Relaxed point defects in SrCaO4 (C2)

Each is one defect in a periodic cell, named by the atoms that it adds and removes. Nearby atoms may have rearranged, and its site needn't be the most stable one. Unless it was free, the lattice is the bulk crystal's, which may come from another functional.

One Sr vacancy (Ca9O36Sr8, charge -2), loosely relaxed in r2SCAN:
53
Lattice="6.9422 -1.865 -6.3589 -7.0697 1.865 -6.3605 -3.503 9.3248 -0.0004" pbc="T T T"
O -2.411 3.799 -11.59
O -2.124 7.149 -11.375
O -3.084 3.006 -10.498
O 0.398 1.25 -10.382
O -3.14 6.689 -10.394
Ca -1.827 1.085 -9.595
Ca -1.841 4.899 -9.564
Ca -1.912 8.657 -9.625
Ca 1.657 3.063 -9.478
Ca -5.362 6.683 -9.528
O -4.058 1.058 -8.64
O 2.889 1.165 -8.595
O -0.661 3 -8.578
O -4.146 4.81 -8.557
O -0.617 6.793 -8.604
O -4.142 8.56 -8.566
O 1.896 5.229 -7.746
O -4.757 1.822 -7.543
O 2.213 1.917 -7.481
O -1.353 3.785 -7.492
O -4.845 5.591 -7.475
O -1.365 7.526 -7.53
O -4.827 9.349 -7.483
Sr 3.479 0.034 -6.392
Sr -0.043 1.912 -6.391
Sr -3.615 3.693 -6.351
Sr 3.445 3.891 -6.363
Sr -0.031 5.657 -6.398
Sr -3.574 7.461 -6.369
Sr -7.094 9.306 -6.376
Sr -7.078 5.379 -6.328
O -2.265 1.847 -5.254
O -2.274 5.602 -5.277
O 1.206 0.018 -5.249
O 1.199 3.756 -5.244
O -5.805 7.434 -5.238
O 1.059 7.486 -5.178
O -5.688 3.719 -5.079
O -3.023 1.134 -4.169
O 0.506 2.98 -4.153
O -2.953 4.837 -4.176
O -2.987 8.545 -4.173
O 0.464 6.625 -4.099
O -6.528 6.709 -4.144
Ca -1.788 2.977 -3.197
Ca -1.74 6.676 -3.178
Ca 1.685 1.056 -3.123
Ca -5.252 8.617 -3.139
O -0.55 1.189 -2.329
O -3.961 6.719 -2.324
O -0.524 4.784 -2.2
O -1.358 1.813 -1.244
O -1.255 5.515 -1.116

One Sr vacancy (Ca9O36Sr8, charge -1, atomic moments summing to 0.9 μB), loosely relaxed in r2SCAN:
53
Lattice="6.9422 -1.865 -6.3589 -7.0697 1.865 -6.3605 -3.503 9.3248 -0.0004" pbc="T T T"
O -2.401 3.8 -11.587
O -2.048 7.037 -11.305
O 0.462 1.133 -10.528
O -3.075 3.01 -10.493
O -3.135 6.675 -10.366
Ca -1.817 4.893 -9.584
Ca -1.858 8.537 -9.557
Ca -1.891 1.103 -9.542
Ca -5.369 6.689 -9.522
Ca 1.708 3.191 -9.385
O -4.067 1.103 -8.624
O 2.786 1.161 -8.618
O -0.601 2.949 -8.631
O -0.602 6.769 -8.568
O -4.122 8.592 -8.579
O -4.159 4.81 -8.548
O 1.826 5.099 -7.812
O -4.814 1.819 -7.523
O 2.241 1.955 -7.463
O -1.296 3.729 -7.548
O -4.869 5.57 -7.459
O -1.347 7.497 -7.487
O -4.833 9.336 -7.481
Sr 3.484 0.027 -6.362
Sr -0.03 1.892 -6.371
Sr -3.552 3.68 -6.414
Sr -7.121 5.505 -6.389
Sr -0.03 5.641 -6.376
Sr -3.574 7.456 -6.357
Sr -7.104 9.314 -6.362
Sr 3.455 3.896 -6.331
O -2.259 1.846 -5.256
O -2.272 5.574 -5.255
O 1.215 0.007 -5.24
O 1.204 3.761 -5.23
O -5.799 7.451 -5.247
O 1.17 7.453 -5.16
O -5.759 3.701 -5.085
O -3.026 1.153 -4.167
O -3.047 4.821 -4.22
O -6.496 6.685 -4.168
O -3.003 8.557 -4.168
O 0.498 2.993 -4.144
O 0.446 6.683 -4.103
Ca -1.809 3.004 -3.219
Ca -1.756 6.712 -3.188
Ca -5.26 8.636 -3.15
Ca 1.655 1.074 -3.115
O -0.584 1.222 -2.333
O -3.921 6.798 -2.295
O -0.555 4.831 -2.246
O -1.377 1.872 -1.261
O -1.277 5.553 -1.148

One Ca vacancy (Ca8O36Sr9, charge -2), loosely relaxed in r2SCAN:
53
Lattice="6.9422 -1.865 -6.3589 -7.0697 1.865 -6.3605 -3.503 9.3248 -0.0004" pbc="T T T"
Sr -3.695 9.341 -12.582
O -2.23 3.668 -11.597
O -2.309 7.433 -11.601
O 0.595 1.111 -10.485
O -3.04 6.69 -10.513
Ca -1.841 4.789 -9.556
Ca -5.363 6.818 -9.57
Ca 1.676 2.934 -9.512
Ca -1.848 8.552 -9.509
O -4.252 1.168 -8.58
O -4.138 4.893 -8.593
O -0.615 6.699 -8.596
O 2.975 1.026 -8.537
O -4.011 8.47 -8.519
O -0.176 3.616 -8.232
O 2.194 1.764 -7.494
O -4.955 1.892 -7.459
O -1.483 3.625 -7.545
O -4.869 5.59 -7.486
O 2.258 5.59 -7.476
O -1.297 7.433 -7.475
O -4.78 9.201 -7.469
Sr -0.079 1.821 -6.476
Sr -7.014 9.367 -6.495
Sr -3.58 3.712 -6.393
Sr -0.088 5.467 -6.448
Sr -7.062 5.614 -6.371
Sr -3.556 7.42 -6.363
Sr 3.44 3.648 -6.309
Sr 3.499 -0.077 -6.211
O 1.156 7.261 -5.302
O -5.826 7.482 -5.26
O 1.182 -0.03 -5.196
O -2.296 1.864 -5.243
O 1.165 3.708 -5.229
O -5.762 3.786 -5.25
O -2.355 5.555 -5.205
O 3.564 1.773 -4.499
O 0.338 6.582 -4.261
O -2.996 1.078 -4.166
O 0.452 2.95 -4.153
O -3.028 4.779 -4.109
O -6.484 6.708 -4.146
O -3.068 8.548 -4.13
Ca 1.688 1.127 -3.173
Ca -1.776 2.935 -3.178
Ca -1.762 6.706 -3.195
Ca -5.289 8.527 -3.158
O -0.567 1.085 -2.205
O -0.559 4.806 -2.237
O -4.031 6.657 -2.214
O -1.252 5.607 -1.167
O -1.251 1.866 -1.118

One Ca vacancy (Ca8O36Sr9, charge -1, atomic moments summing to 0.9 μB), loosely relaxed in r2SCAN:
53
Lattice="6.9422 -1.865 -6.3589 -7.0697 1.865 -6.3605 -3.503 9.3248 -0.0004" pbc="T T T"
Sr -0.136 0.014 -12.636
O -2.239 3.683 -11.611
O -2.325 7.433 -11.604
O 0.533 1.126 -10.503
O -3.053 6.692 -10.516
Ca -1.857 4.799 -9.578
Ca 1.664 2.958 -9.53
Ca -5.323 6.706 -9.525
Ca -1.854 8.557 -9.54
O 2.943 1.059 -8.58
O -4.208 1.158 -8.582
O -4.134 4.855 -8.573
O -0.629 6.694 -8.614
O -4.009 8.437 -8.511
O -0.193 3.611 -8.248
O -4.948 1.848 -7.471
O 2.177 1.791 -7.52
O -1.483 3.628 -7.535
O -4.856 5.559 -7.464
O 2.213 5.61 -7.456
O -1.259 7.447 -7.478
O -4.755 9.168 -7.481
Sr -0.103 5.431 -6.529
Sr -7.014 9.354 -6.473
Sr -0.075 1.811 -6.444
Sr -3.577 3.69 -6.377
Sr -7.066 5.6 -6.37
Sr 3.448 0.013 -6.292
Sr 3.437 3.658 -6.308
Sr -3.535 7.377 -6.328
O -5.814 7.467 -5.263
O 1.189 -0.045 -5.197
O -2.274 1.854 -5.235
O 1.132 3.738 -5.218
O -5.736 3.752 -5.241
O -2.255 5.55 -5.166
O 1.105 7.322 -5.199
O 3.542 1.801 -4.525
O -2.997 1.088 -4.162
O 0.41 6.623 -4.227
O 0.469 2.936 -4.144
O -3.02 4.813 -4.115
O -6.492 6.714 -4.15
O -3.058 8.547 -4.12
Ca 1.695 1.104 -3.167
Ca -1.769 2.95 -3.182
Ca -5.294 8.543 -3.182
Ca -1.816 6.72 -3.143
O -0.534 4.836 -2.251
O -0.571 1.094 -2.206
O -4.059 6.694 -2.189
O -1.251 5.6 -1.171
O -1.283 1.843 -1.116

One O vacancy (Ca9O35Sr9, charge -2), loosely relaxed in r2SCAN:
53
Lattice="6.9422 -1.865 -6.3589 -7.0697 1.865 -6.3605 -3.503 9.3248 -0.0004" pbc="T T T"
O -2.332 3.671 -11.653
O -2.379 7.461 -11.623
O -3.088 2.95 -10.571
O 0.44 1.008 -10.53
O -3.05 6.661 -10.535
Ca -1.802 4.711 -9.588
Ca -5.33 6.75 -9.559
Ca -1.762 1.211 -9.477
Ca 1.511 2.954 -9.495
Ca -1.801 8.428 -9.493
O 2.848 1.065 -8.605
O -4.084 1.192 -8.582
O -4.05 4.855 -8.592
O -4.07 8.561 -8.575
O -0.612 3.09 -8.536
O -0.824 6.373 -8.33
O -4.833 5.649 -7.581
O -4.876 1.884 -7.51
O 2.271 1.901 -7.498
O -4.814 9.309 -7.509
O 2.12 5.563 -7.426
O -1.334 7.382 -7.358
Sr 0.004 1.895 -6.472
Sr -7.075 5.65 -6.461
Sr 3.469 -0.051 -6.435
Sr 3.516 3.735 -6.393
Sr -3.688 3.823 -6.322
Sr -3.586 7.481 -6.315
Sr -0.127 5.433 -6.234
Sr -6.902 9.624 -6.137
O -2.061 2.403 -5.729
O 1.231 -0.008 -5.224
O 1.302 3.686 -5.198
O -5.908 3.759 -5.231
O -2.358 5.649 -5.17
O 1.201 7.416 -5.232
O -5.795 7.46 -5.246
O -6.541 6.692 -4.198
O 0.546 2.992 -4.099
O -3.094 4.901 -4.092
O 0.489 6.718 -4.108
O -3.009 8.59 -4.125
O -3.166 0.836 -3.787
Ca -1.943 2.711 -3.471
Ca 1.717 1.119 -3.193
Ca -1.777 6.745 -3.125
Ca -5.43 8.525 -3.102
O -0.527 1.079 -2.251
O -0.545 4.924 -2.231
O -4.088 6.722 -2.181
O -1.243 1.862 -1.188
O -1.154 5.737 -1.108
Sr -3.521 9.315 -0.025

One O vacancy (Ca9O35Sr9, charge -4), loosely relaxed in r2SCAN:
53
Lattice="6.9422 -1.865 -6.3589 -7.0697 1.865 -6.3605 -3.503 9.3248 -0.0004" pbc="T T T"
Sr -0.149 0.015 -12.37
O -2.329 3.591 -11.639
O -2.175 7.168 -11.589
O -3.17 3.006 -10.539
O -2.778 6.307 -10.512
O -3.886 8.713 -10.063
Ca 1.618 2.829 -9.674
Ca -5.098 6.866 -9.663
Ca -1.801 8.36 -9.616
Ca -1.827 0.929 -9.418
Ca -1.646 4.43 -9.318
O -0.412 2.545 -9.076
O 2.844 1.013 -8.621
O -4.198 1.147 -8.573
O -4.172 4.871 -8.623
O -0.529 6.745 -8.427
O -4.737 5.814 -7.596
O 2.217 1.846 -7.529
O -4.899 1.902 -7.469
O -1.463 7.446 -7.484
O 2.194 5.628 -7.375
O -4.908 9.333 -7.349
O -1.515 3.968 -7.122
Sr -0.237 2.025 -6.662
Sr 3.364 -0.009 -6.37
Sr -7.001 9.4 -6.373
Sr 3.477 3.652 -6.331
Sr -3.647 3.875 -6.316
Sr -6.989 5.56 -6.304
Sr -3.638 7.657 -6.335
Sr -0.193 5.568 -6.238
O -5.792 3.753 -5.325
O 1.139 0.119 -5.182
O 1.267 3.734 -5.228
O 0.919 7.53 -5.185
O -2.404 1.971 -5.126
O -5.806 7.522 -5.148
O -2.528 5.82 -5.043
O 0.461 3.046 -4.166
O -2.984 1.08 -4.062
O -6.439 6.694 -4.07
O 0.354 6.671 -4.09
O -3.047 8.674 -4.081
O -2.984 4.857 -3.99
Ca 1.673 1.184 -3.154
Ca -1.75 2.984 -3.163
Ca -1.82 6.747 -3.077
Ca -5.266 8.568 -3.073
O -0.558 1.141 -2.181
O -0.511 4.825 -2.219
O -4.04 6.748 -2.12
O -1.299 1.85 -1.082
O -1.235 5.57 -1.123

One O vacancy (Ca9O35Sr9, charge -1, atomic moments summing to 0.9 μB), relaxed in r2SCAN:
53
Lattice="6.9422 -1.865 -6.3589 -7.0697 1.865 -6.3605 -3.503 9.3248 -0.0004" pbc="T T T"
O -2.339 3.695 -11.625
O -2.376 7.458 -11.608
O 0.417 1.059 -10.499
O -3.078 2.967 -10.537
O -3.07 6.686 -10.519
Ca -1.806 4.77 -9.577
Ca -5.334 6.729 -9.552
Ca -1.772 1.218 -9.464
Ca 1.461 2.988 -9.456
Ca -1.826 8.513 -9.522
O 2.864 1.112 -8.594
O -4.088 1.156 -8.576
O -4.033 4.833 -8.557
O -4.083 8.556 -8.585
O -0.687 6.559 -8.482
O -0.681 3.178 -8.384
O -4.88 1.858 -7.51
O 2.194 1.87 -7.487
O -4.836 5.597 -7.542
O 2.16 5.582 -7.484
O -4.814 9.298 -7.506
O -1.332 7.413 -7.438
Sr 3.452 -0.025 -6.397
Sr -0.034 1.868 -6.4
Sr 3.484 3.729 -6.39
Sr -7.078 5.622 -6.427
Sr 3.425 7.461 -6.363
Sr -3.66 3.736 -6.306
Sr -0.06 5.528 -6.337
Sr -3.563 7.45 -6.337
Sr -6.994 9.457 -6.257
O -2.17 2.122 -5.515
O 1.232 -0.027 -5.217
O 1.246 3.717 -5.216
O -5.881 3.762 -5.204
O -2.279 5.56 -5.242
O -5.788 7.449 -5.246
O 1.207 7.439 -5.222
O -6.547 6.732 -4.171
O 0.539 2.98 -4.112
O -3.063 4.89 -4.143
O 0.494 6.71 -4.122
O -3.002 8.56 -4.129
O -3.127 0.958 -3.913
Ca -1.865 2.868 -3.323
Ca 1.728 1.11 -3.185
Ca -1.766 6.705 -3.175
Ca -5.32 8.571 -3.17
O -0.563 4.848 -2.252
O -0.519 1.108 -2.24
O -4.076 6.7 -2.224
O -1.275 1.851 -1.177
O -1.209 5.65 -1.149

One O vacancy (Ca9O35Sr9, charge -3, atomic moments summing to 0.9 μB), relaxed in r2SCAN:
53
Lattice="6.9422 -1.865 -6.3589 -7.0697 1.865 -6.3605 -3.503 9.3248 -0.0004" pbc="T T T"
O -2.215 3.84 -11.865
O -2.363 7.488 -11.622
O 0.452 1.016 -10.513
O -3.069 6.7 -10.549
O -3.221 2.768 -10.269
Ca -1.863 4.614 -9.713
Ca -5.332 6.737 -9.581
Ca -1.776 1.219 -9.462
Ca 1.495 2.958 -9.486
Ca -1.778 8.424 -9.466
O 2.866 1.075 -8.592
O -4.077 4.842 -8.598
O -4.072 8.57 -8.577
O -4.173 1.1 -8.458
O -0.588 3.118 -8.525
O -0.918 6.363 -8.349
O -4.805 5.68 -7.582
O 2.249 1.904 -7.503
O -4.816 9.312 -7.503
O -4.902 1.894 -7.423
O 2.12 5.572 -7.444
O -1.273 7.422 -7.342
Sr 0.004 1.902 -6.465
Sr -7.063 5.678 -6.489
Sr 3.562 3.737 -6.413
Sr 3.401 7.466 -6.355
Sr 3.53 0.076 -6.282
Sr -3.692 3.816 -6.333
Sr -0.123 5.452 -6.278
Sr -3.555 7.492 -6.338
Sr -6.908 9.611 -6.128
O -2.072 2.39 -5.715
O 1.2 0.001 -5.236
O 1.296 3.701 -5.222
O -5.896 3.762 -5.223
O -2.349 5.628 -5.196
O 1.212 7.388 -5.215
O -5.769 7.475 -5.244
O -6.504 6.702 -4.187
O 0.562 2.975 -4.124
O -3.107 4.902 -4.118
O 0.469 6.701 -4.111
O -3.006 8.565 -4.136
O -3.172 0.844 -3.778
Ca -1.937 2.71 -3.464
Ca 1.72 1.075 -3.169
Ca -1.777 6.723 -3.16
Ca -5.434 8.524 -3.106
O -0.532 1.045 -2.256
O -0.561 4.882 -2.307
O -4.083 6.727 -2.193
O -1.235 1.856 -1.204
O -1.093 5.764 -1.194

One interstitial Sr atom (Ca9O36Sr10, charge +2), relaxed in r2SCAN:
55
Lattice="6.9422 -1.865 -6.3589 -7.0697 1.865 -6.3605 -3.503 9.3248 -0.0004" pbc="T T T"
Sr -3.658 9.291 -12.573
O -2.259 3.846 -11.82
O -2.375 7.356 -11.506
O -2.605 2.925 -10.702
O -3.245 6.496 -10.631
O 0.491 1.12 -10.44
Ca -1.683 4.852 -9.563
Ca -1.776 1.149 -9.513
Ca 1.663 3.017 -9.528
Ca -5.447 6.955 -9.472
Ca -1.84 8.6 -9.525
O -4.158 4.672 -8.698
O -0.621 6.735 -8.603
O -4.043 8.646 -8.59
O -4.128 1.268 -8.516
O -0.54 2.989 -8.546
O 2.913 1.318 -8.357
O -4.745 5.575 -7.66
O -1.354 3.727 -7.526
O 2.198 5.513 -7.547
O -1.347 7.444 -7.51
O -4.875 9.263 -7.516
O -4.919 1.768 -7.337
O 2.21 1.999 -7.217
Sr 3.856 3.876 -6.846
Sr 3.546 -0.142 -6.408
Sr -0.2 1.838 -6.36
Sr -3.564 3.722 -6.374
Sr -6.93 5.617 -6.419
Sr -0.068 5.579 -6.393
Sr -3.534 7.468 -6.366
Sr -7.023 9.355 -6.294
O -2.309 5.594 -5.258
O -2.343 1.877 -5.168
O -5.778 3.731 -5.194
O 1.304 7.356 -5.19
O -5.738 7.453 -5.23
O 1.33 0.137 -5.117
O 0.699 3.836 -4.961
Sr 2.584 2.446 -4.706
O -6.492 6.712 -4.174
O -3.019 8.618 -4.197
O -3.101 1.166 -4.094
O -3.018 4.885 -4.141
O 0.419 6.872 -4.121
O 0.329 2.786 -3.969
Ca -1.71 6.773 -3.324
Ca -5.368 8.561 -3.201
Ca -1.866 2.986 -3.141
Ca 1.285 0.891 -2.785
O -4.014 6.817 -2.383
O -0.546 4.761 -2.336
O -0.818 0.959 -2.091
O -0.894 5.77 -1.313
O -1.189 1.935 -1.046

One interstitial Sr atom (Ca9O36Sr10, charge +1, atomic moments summing to 0.9 μB), loosely relaxed in r2SCAN:
55
Lattice="6.9422 -1.865 -6.3589 -7.0697 1.865 -6.3605 -3.503 9.3248 -0.0004" pbc="T T T"
Sr -3.682 9.269 -12.565
O -2.262 3.871 -11.742
O -2.338 7.369 -11.524
O -3.261 6.567 -10.654
O -2.743 2.975 -10.647
O 0.422 1.122 -10.459
Ca -1.683 4.871 -9.571
Ca -1.791 8.619 -9.553
Ca -1.812 1.166 -9.548
Ca 1.72 2.901 -9.412
Ca -5.45 6.963 -9.367
O 2.954 1.052 -8.689
O -4.218 4.766 -8.661
O -0.584 2.998 -8.586
O -0.59 6.724 -8.615
O -4.02 8.66 -8.599
O -4.131 1.241 -8.527
O -7.874 7.616 -7.679
O -4.758 5.621 -7.559
O -1.353 3.755 -7.542
O 2.246 5.511 -7.544
O -1.339 7.412 -7.525
O -4.88 9.27 -7.544
O -4.905 1.782 -7.35
O 2.118 2.256 -7.015
Sr 3.914 3.866 -6.864
Sr 3.439 0.021 -6.517
Sr -0.191 1.859 -6.387
Sr -3.557 3.737 -6.355
Sr -6.946 5.562 -6.359
Sr -0.021 5.583 -6.388
Sr -3.517 7.504 -6.351
Sr -7.002 9.361 -6.315
O -2.276 5.629 -5.288
O -2.353 1.879 -5.225
O -5.751 3.677 -5.182
O -5.75 7.423 -5.228
O 1.179 7.503 -5.244
O 1.297 0.106 -5.12
O 0.544 3.883 -4.795
Sr 2.531 2.586 -4.709
O -3.001 1.059 -4.156
O -2.965 4.894 -4.173
O -3.004 8.576 -4.167
O -6.45 6.654 -4.146
O 0.485 6.822 -4.127
O 0.289 2.686 -3.95
Ca -1.669 6.74 -3.34
Ca -1.871 2.928 -3.176
Ca -5.332 8.521 -3.204
Ca 1.32 0.88 -2.818
O -3.974 6.803 -2.379
O -0.55 4.697 -2.321
O -0.782 0.932 -2.069
O -1.203 1.894 -1.027

One interstitial Ca atom (Ca10O36Sr9, charge +2), loosely relaxed in r2SCAN:
55
Lattice="6.9422 -1.865 -6.3589 -7.0697 1.865 -6.3605 -3.503 9.3248 -0.0004" pbc="T T T"
O -2.349 7.523 -11.751
O -2.315 3.65 -11.57
Ca -4.432 8.051 -11.007
O 0.264 0.839 -10.604
O -2.772 6.628 -10.624
O -3.158 3.061 -10.508
Ca -1.696 8.557 -9.559
Ca -1.939 1.287 -9.535
Ca 1.638 2.999 -9.539
Ca -1.808 4.829 -9.518
Ca -5.69 6.443 -9.19
O -4.135 8.325 -8.737
O -7.596 10.373 -8.692
O 2.871 1.143 -8.628
O -0.576 2.988 -8.608
O -0.569 6.687 -8.573
O -4.129 4.89 -8.504
O -4.795 9.205 -7.718
O -4.633 1.933 -7.637
O 2.131 1.85 -7.54
O -1.37 3.642 -7.521
O -1.343 7.439 -7.53
O -4.916 5.446 -7.347
O 2.183 5.708 -7.234
Sr 3.413 0.005 -6.43
Sr -0.048 1.827 -6.398
Sr 3.491 3.602 -6.41
Sr -0.175 5.555 -6.385
Sr -3.564 7.401 -6.384
Sr -6.996 9.308 -6.432
Sr -3.548 3.695 -6.306
Sr -7.127 5.573 -6.264
O 1.184 -0.045 -5.272
O -2.242 1.82 -5.259
O -2.312 5.56 -5.183
O -5.8 7.446 -5.222
O 0.959 7.536 -5.18
O -5.882 3.611 -5.148
O 1.315 3.884 -5.135
O -3.012 1.108 -4.197
O 0.491 3.004 -4.225
O -3.03 8.574 -4.155
O -3.117 4.893 -4.115
O 0.471 6.638 -4.074
O -6.482 6.704 -4.11
Ca 1.76 1.125 -3.306
Ca -1.857 2.997 -3.24
Ca -1.836 6.714 -3.164
Ca -5.3 8.597 -3.192
O -0.544 1.223 -2.406
O -0.725 4.77 -2.173
O -4.037 6.907 -2.018
O -1.277 1.848 -1.245
O -1.265 5.618 -1.091
Sr 0.258 0.157 -0.455

One interstitial Ca atom (Ca10O36Sr9, charge +1, atomic moments summing to 0.9 μB), loosely relaxed in r2SCAN:
55
Lattice="6.9422 -1.865 -6.3589 -7.0697 1.865 -6.3605 -3.503 9.3248 -0.0004" pbc="T T T"
O -2.354 7.613 -11.898
O -2.361 3.654 -11.581
Ca -4.443 7.854 -11.085
O -2.59 6.581 -10.854
O 0.313 0.892 -10.608
O -3.071 2.95 -10.481
Ca 1.618 2.965 -9.552
Ca -1.839 4.814 -9.546
Ca -1.773 8.525 -9.546
Ca -1.833 1.109 -9.414
Ca -5.718 6.506 -9.147
O -4.027 8.112 -8.981
O -4.099 1.07 -8.708
O 2.862 1.125 -8.599
O -0.574 3.022 -8.587
O -0.602 6.662 -8.571
O -4.157 4.9 -8.519
O -4.638 1.958 -7.648
O 2.097 1.82 -7.521
O -1.39 3.668 -7.517
O -1.318 7.437 -7.503
O -4.951 5.442 -7.36
O -4.852 9.428 -7.415
O 2.178 5.691 -7.292
Sr 3.504 3.585 -6.517
Sr -3.627 7.505 -6.49
Sr 3.425 -0.041 -6.379
Sr -0.187 5.537 -6.372
Sr -6.991 9.362 -6.386
Sr -0.077 1.858 -6.336
Sr -3.552 3.74 -6.314
Sr -7.143 5.582 -6.232
O 1.223 -0.041 -5.245
O -2.311 1.885 -5.17
O -5.863 3.666 -5.179
O -2.364 5.622 -5.198
O -5.823 7.441 -5.197
O 1.052 7.466 -5.168
O 1.388 3.877 -5.101
O 0.526 3.038 -4.187
O -3.042 1.11 -4.122
O -3.106 4.909 -4.108
O 0.455 6.589 -4.101
O -6.501 6.687 -4.09
O -3.047 8.616 -4.145
Ca 1.809 1.14 -3.309
Ca -1.885 2.996 -3.199
Ca -1.842 6.752 -3.194
Ca -5.313 8.59 -3.2
O -0.548 1.227 -2.39
O -0.759 4.759 -2.165
O -4.081 6.857 -2.084
O -1.28 1.855 -1.227
O -1.235 5.667 -1.102
Sr 0.253 0.19 -0.405

One interstitial O atom (Ca9O37Sr9, charge +2), loosely relaxed in r2SCAN:
55
Lattice="6.9422 -1.865 -6.3589 -7.0697 1.865 -6.3605 -3.503 9.3248 -0.0004" pbc="T T T"
O -2.406 3.754 -11.635
O -2.274 7.349 -11.556
O 0.411 1.099 -10.498
O -3.02 3.034 -10.504
O -3.222 6.81 -10.548
Ca -1.839 5.077 -9.799
Ca -5.39 6.774 -9.551
Ca -1.859 1.071 -9.526
Ca 1.683 3.003 -9.531
Ca -1.855 8.61 -9.534
O -0.597 2.946 -8.722
O -4.076 1.102 -8.553
O 2.894 1.128 -8.582
O -4.265 4.865 -8.576
O -0.588 6.819 -8.639
O -4.11 8.564 -8.575
O -1.873 4.509 -7.624
O -4.806 1.809 -7.459
O 2.151 1.823 -7.504
O -1.175 3.313 -7.492
O -4.849 5.584 -7.488
O 2.116 5.569 -7.507
O -1.323 7.479 -7.535
O -4.784 9.314 -7.476
Sr 3.511 -0.035 -6.4
Sr 3.385 3.731 -6.417
Sr -7.081 5.566 -6.365
Sr -0.071 5.637 -6.37
Sr -3.529 7.401 -6.382
Sr -7.001 9.283 -6.367
Sr 3.447 7.382 -6.349
Sr 0.077 1.604 -6.173
Sr -3.651 3.658 -6.22
O 1.416 -0.202 -5.156
O -2.209 1.86 -5.228
O -5.857 3.729 -5.203
O 1.099 3.702 -5.218
O -5.755 7.411 -5.225
O 1.209 7.43 -5.197
O -2.348 5.57 -5.112
O -2.998 1.173 -4.169
O -6.516 6.711 -4.156
O -3.056 8.622 -4.155
O 0.581 2.931 -4.081
O 0.452 6.72 -4.135
O -3.001 4.813 -4.034
Ca -1.809 6.766 -3.152
Ca -5.291 8.589 -3.18
Ca 1.775 1.032 -3.128
Ca -1.747 2.958 -3.137
O -0.502 1.09 -2.219
O -0.55 4.866 -2.214
O -4.058 6.738 -2.223
O -1.222 1.812 -1.133
O -1.266 5.583 -1.138

One interstitial O atom (Ca9O37Sr9, charge -2), loosely relaxed in r2SCAN:
55
Lattice="6.9422 -1.865 -6.3589 -7.0697 1.865 -6.3605 -3.503 9.3248 -0.0004" pbc="T T T"
O -2.308 3.74 -11.524
O -2.148 7.351 -11.436
O 0.419 1.113 -10.483
O -3.096 3.093 -10.421
O -2.808 6.654 -10.298
Ca -5.223 6.847 -9.701
Ca 1.655 3.011 -9.579
Ca -1.873 1.179 -9.516
Ca -1.74 4.854 -9.488
Ca -1.783 8.591 -9.524
O 2.885 1.182 -8.606
O -0.584 2.973 -8.573
O -4.127 4.857 -8.595
O -4.153 1.14 -8.529
O -0.464 6.755 -8.516
O -4.026 8.684 -8.549
O 2.294 5.357 -7.824
O 2.154 1.945 -7.537
O -1.281 3.741 -7.48
O -4.826 5.623 -7.504
O -1.274 7.492 -7.495
O -4.873 9.305 -7.484
O -4.914 1.867 -7.447
Sr 3.414 0.142 -6.369
Sr -0.086 1.849 -6.356
Sr -3.578 3.734 -6.41
Sr -7.079 5.577 -6.426
Sr -3.511 7.434 -6.393
Sr -7.102 9.294 -6.391
Sr 0.112 5.633 -6.276
Sr 3.319 7.353 -6.273
Sr 3.374 3.821 -6.213
O 2.231 5.606 -5.382
O 1.236 0.026 -5.289
O -2.367 1.862 -5.3
O -2.248 5.56 -5.289
O -5.794 7.439 -5.301
O -5.818 3.725 -5.228
O 0.835 7.782 -5.068
O 1.039 3.515 -4.959
O -2.998 1.107 -4.168
O -2.963 4.753 -4.24
O -6.538 6.711 -4.223
O -2.991 8.585 -4.222
O 0.269 2.598 -4.046
O 0.383 6.873 -3.984
Ca 1.694 1.086 -3.16
Ca -1.809 2.94 -3.182
Ca -1.788 6.673 -3.216
Ca -5.272 8.553 -3.247
O -4.018 6.685 -2.722
O -0.631 1.013 -2.154
O -0.572 4.828 -2.244
O -1.331 5.565 -1.164
O -1.317 1.84 -1.112

One interstitial O atom (Ca9O37Sr9, charge -4), loosely relaxed in r2SCAN:
55
Lattice="6.9422 -1.865 -6.3589 -7.0697 1.865 -6.3605 -3.503 9.3248 -0.0004" pbc="T T T"
O -2.283 3.707 -11.616
O -2.183 7.318 -11.525
O 0.559 1.112 -10.544
O -3.146 3.17 -10.513
O -2.752 6.429 -10.498
Ca -5.072 6.845 -9.743
Ca 1.659 2.971 -9.579
Ca -1.743 8.473 -9.554
Ca -1.723 4.747 -9.525
Ca -1.648 0.831 -9.216
O -3.778 8.443 -8.944
O -4.213 1.171 -8.554
O -4.121 4.857 -8.627
O 2.9 1.187 -8.549
O -0.577 2.942 -8.543
O -0.469 6.653 -8.516
O 2.306 5.344 -7.853
O -4.937 1.949 -7.472
O 2.105 1.908 -7.498
O -1.268 3.755 -7.478
O -4.844 5.625 -7.55
O -1.175 7.477 -7.473
O -5.03 9.564 -7.008
Sr -3.639 7.684 -6.645
Sr -7.078 5.629 -6.456
Sr -3.57 3.821 -6.429
Sr -7.135 9.408 -6.374
Sr 3.418 0.103 -6.323
Sr -0.173 1.875 -6.259
Sr 3.373 3.773 -6.293
Sr 0.075 5.633 -6.246
Sr 3.32 7.352 -6.216
O 2.202 5.549 -5.483
O 1.249 0.042 -5.268
O -5.8 3.83 -5.295
O -2.312 5.687 -5.339
O -5.867 7.44 -5.279
O -2.611 2.08 -5.107
O 0.991 3.541 -4.892
O 0.889 7.793 -4.946
O -2.934 4.832 -4.262
O -6.538 6.645 -4.195
O -3.014 8.606 -4.23
O -2.946 1.066 -4.071
O 0.224 2.621 -3.965
O 0.407 6.81 -3.939
Ca -1.792 6.719 -3.254
Ca -5.251 8.519 -3.282
Ca 1.699 1.108 -3.178
Ca -1.852 2.971 -3.12
O -4.013 6.642 -2.747
O -0.612 4.83 -2.263
O -0.638 0.98 -2.115
O -1.327 5.619 -1.192
O -1.31 1.832 -1.079
